Relaxed structures: In0.125Al0.75Ga0.125As/Al0.375Ga0.625As on GaAs0.9375Sb0.0625(001)

Each layer is strained to the substrate's lattice, and an alloy is one quasirandom cell.

Bulk In0.125Al0.75Ga0.125As, strained in its (001) plane (12 Al, 16 As, 2 Ga and 2 In atoms), relaxed in r2SCAN+rVV10:
32
Lattice="8.0327 0 0 0 8.0327 0 0 0 11.4967" pbc="T T T"
In 0.022 0.014 0.694
Al 3.997 0.016 0.696
Al 0.017 4.001 0.695
Al 3.999 4.001 0.696
As 6.026 3.92 2.07
As 5.93 0.092 2.154
As 2.006 4.017 2.157
As 2.108 8.031 2.243
Al 2.022 2.023 3.613
Ga 6.013 2.023 3.618
Al 2.021 6.009 3.618
In 6.011 6.003 3.619
As 0.003 2.011 5.032
As 4.014 2.022 5.052
As 0.094 6.021 5.115
As 3.917 6.018 5.139
Ga 0.012 0.015 6.491
Al 4.006 0.02 6.489
Al 0.011 4 6.492
Al 4.006 4.002 6.488
As 2.013 0.011 7.926
As 6.021 0.001 7.906
As 2.021 4.004 7.902
As 6.013 4.017 7.883
Al 2.022 2.022 9.316
Al 6.007 2.023 9.313
Al 2.025 6.01 9.319
Al 6.01 6.011 9.318
As 0.008 2.106 10.668
As 0.001 5.927 10.692
As 4.003 2.007 10.754
As 4.017 6.026 10.778

Bulk Al0.375Ga0.625As, strained in its (001) plane (Al0.375Ga0.625As), relaxed in r2SCAN+rVV10:
{"group": "Pm", "cell": {"a": 8.033, "b": 8.033, "c": 11.27, "beta": 90.0}, "sites": [["Al", "1a", 0.0001, 0, 0.5627], ["Al", "1a", 0.4998, 0, 0.5623], ["Al", "1a", 0.9995, 0, 0.0624], ["Al", "1b", 0.0003, 0.5, 0.563], ["Al", "2c", 0.25, 0.2502, 0.3126], ["As", "1a", 0.2499, 0, 0.4375], ["As", "1a", 0.2499, 0, 0.9377], ["As", "1a", 0.75, 0, 0.9374], ["As", "1a", 0.75, 0, 0.4376], ["As", "1b", 0.25, 0.5, 0.4376], ["As", "1b", 0.2501, 0.5, 0.9377], ["As", "1b", 0.75, 0.5, 0.9375], ["As", "1b", 0.7502, 0.5, 0.4377], ["As", "2c", 0.0002, 0.25, 0.1874], ["As", "2c", 0.4997, 0.25, 0.1873], ["As", "2c", 0.5002, 0.2499, 0.6874], ["As", "2c", 0.9999, 0.25, 0.6875], ["Ga", "1a", 0.5004, 0, 0.0621], ["Ga", "1b", 0.5001, 0.5, 0.5627], ["Ga", "1b", 0.5004, 0.5, 0.0623], ["Ga", "1b", 0.9997, 0.5, 0.0624], ["Ga", "2c", 0.2502, 0.2501, 0.8126], ["Ga", "2c", 0.7498, 0.2502, 0.3121], ["Ga", "2c", 0.7498, 0.2501, 0.8127]]}

A superlattice of the two layers (26 Al, 48 As, 18 Ga and 4 In atoms), relaxed in r2SCAN:
96
Lattice="8.0327 0 0 0 8.0327 0 0 0 34.1502" pbc="T T T"
In 0.027 0.019 0.722
Al 3.991 0.019 0.729
Al 0.021 3.994 0.725
Al 3.993 3.995 0.735
As 6.027 3.917 2.093
As 5.93 0.096 2.175
As 2.004 4.016 2.19
As 2.106 0 2.275
Al 2.022 2.023 3.641
Ga 6.012 2.023 3.641
Al 2.021 6.01 3.644
In 6.011 6.003 3.635
As 0.002 2.013 5.053
As 4.014 2.023 5.074
As 0.091 6.02 5.132
As 3.92 6.018 5.156
Ga 0.011 0.016 6.504
Al 4.006 0.019 6.503
Al 0.011 4.002 6.507
Al 4.007 4.004 6.504
As 2.013 0.011 7.934
As 6.021 0.001 7.915
As 2.021 4.005 7.912
As 6.014 4.017 7.894
Al 2.022 2.021 9.319
Al 6.009 2.021 9.318
Al 2.025 6.011 9.323
Al 6.011 6.013 9.323
As 0.009 2.103 10.668
As 0.002 5.93 10.692
As 4.004 2.006 10.751
As 4.018 6.029 10.776
In 0.025 0.014 12.195
Al 3.999 0.017 12.189
Al 0.02 4.001 12.183
Al 4.002 4.002 12.18
As 6.027 3.924 13.548
As 5.928 0.095 13.648
As 2.013 4.018 13.635
As 2.115 8.031 13.738
Al 2.024 2.033 15.093
Ga 6.007 2.036 15.1
Al 2.028 6 15.1
In 6.011 5.998 15.102
As 0.004 2.012 16.497
As 4.012 2.034 16.534
As 0.1 6.025 16.583
As 3.922 6.005 16.62
Al 0.015 0.018 17.943
Ga 4.002 0.019 17.955
Ga 0.016 4.002 17.951
Ga 4.003 4.002 17.995
As 6.029 0.006 19.341
As 2.004 0.026 19.377
As 1.999 3.992 19.395
As 6.035 4.011 19.359
Al 2.006 2.005 20.809
Al 6.026 2.005 20.768
Ga 2.007 6.026 20.761
Ga 6.026 6.026 20.754
As 4.026 2.006 22.185
As 8.022 2.005 22.189
As 4.018 6.028 22.171
As 8.03 6.028 22.175
Ga 4.019 4.021 23.586
Al 8.029 4.019 23.579
Al 4.019 8.032 23.589
Al 8.029 8.03 23.586
As 2.005 4.017 24.987
As 6.027 4.019 24.991
As 2.005 8.03 24.982
As 6.027 8.029 24.987
Ga 2.006 2.006 26.396
Ga 6.026 2.006 26.396
Ga 2.006 6.025 26.395
Ga 6.025 6.025 26.395
As 4.016 1.998 27.796
As 8.031 2.002 27.812
As 4.018 6.034 27.789
As 8.03 6.026 27.804
Ga 4.019 4.022 29.171
Ga 8.029 4.021 29.207
Ga 4.018 8.026 29.214
Al 8.028 8.023 29.221
As 2.03 4.02 30.583
As 6.001 4.013 30.599
As 2.008 8.022 30.62
As 6.021 8.03 30.636
Al 2.028 2.021 31.986
Al 5.998 2.021 32.025
Ga 2.03 6.004 32.021
Ga 6 6.005 32.028
As 0.017 2.109 33.344
As 3.99 2.009 33.444
As 0.002 5.927 33.391
As 4.013 6.02 33.487
